Computed properties of LaClAt2 (R3m)

This crystal was modelled from LaFAt2 (R3m; itself a constructed crystal) by replacing F by Cl.

Method
HSE06+D3: hybrid DFT (VASP), gave the structure
r2SCAN+D3(BJ): meta-GGA DFT (VASP), relaxed for itself
PET-MAD-S 1.6+D3(BJ): machine-learned potential, relaxed for itself
DSH: dielectric-dependent hybrid DFT (VASP), at the HSE06+D3 geometry

Computing times, on virtual CPUs of a shared Intel Xeon server
Method | k-points | One run
HSE06+D3 (VASP) | 3×3×3 | 9.5 min on 1 CPU
r2SCAN+D3(BJ) (VASP) | 8×8×8 | 3.2 min on 4 CPUs
r2SCAN+D3(BJ) (VASP, second run) | 8×8×8 | 3.5 min on 4 CPUs
DSH (VASP) | 4×4×4 | 3.5 min on 6 CPUs
HSE06+BSE (VASP) | 6×6×6 | 21 min on 16 CPUs
PET-MAD-S 1.6+D3(BJ) | n/a | under 1 s on 1 CPU
One run is the wall time to compute the 4-atom cell from scratch, at fixed geometry with those k-points, plus any analysis of its bands, orbitals and charges, which differs between methods. One run of DSH (VASP) leaves out the run for its permittivity. Semilocal runs correct the energies, forces and stresses of HSE06+D3 (VASP) for a coarse k-mesh, and a single run's time leaves them out. The time of a method with +BSE in its name includes its semilocal bands and screening, but not the run whose gap it borrows.

Spin-orbit coupling splits the 6p bands of At by 2 eV or more, so the gaps, masses and densities of states of a method without it are rough. HSE06+D3 (VASP): In tests on layered crystals, this functional mostly had a layer's own lattice within 1%, but put the layers 2 to 3% too far apart. DSH is the doubly screened hybrid on PBE, with full exact exchange at short range, a share 1/ε∞ at long range, and a range that follows from the valence electrons' density. By the cell's electronic permittivity in PBEsol, 1/ε∞ is 18.8%. The HSE06+D3 k-mesh is coarse, which can put its gap about 0.1 eV off.

Structure
The crystal is trigonal (R3m). Its primitive cell in extended XYZ format, in Å:
4
Lattice="2.4332 4.2144 0 -2.4332 4.2144 0 0 -2.8096 7.8022" pbc="T T T"
Cl 0 0 7.799
La 0 5.619 7.799
At 0 5.619 2.176
At 0 2.81 5.619

Stability
At 0 K, rev-vdW-DF2 in the program VASP finds no imaginary vibration at the zone centre, though PET-MAD-S 1.6+D3(BJ) finds a vibration that is very soft or unstable.

Properties
Property | HSE06+D3 | r2SCAN+D3(BJ) | PET-MAD-S 1.6+D3(BJ) | DSH
Band gap (eV) | 2.86 | 2.34 | n/a | 3.40
Formation energy (eV/atom) | n/a | −2.057 | −1.932 | n/a
Volume per atom (Å³) | 40.00 | 39.58 | 39.49 | n/a
Bulk modulus (GPa) | 15 | 20 | 19 | n/a
Harmonic-mean hole mass (m_e) | n/a | 0.53 | n/a | n/a
Shear modulus (GPa) | 6 | 7 | 10 | n/a

In HSE06+D3 the gap is indirect; the valence edge is mainly At p. VdW-DF2 in the program VASP disagrees on the volume per atom, giving 43.56 Å³.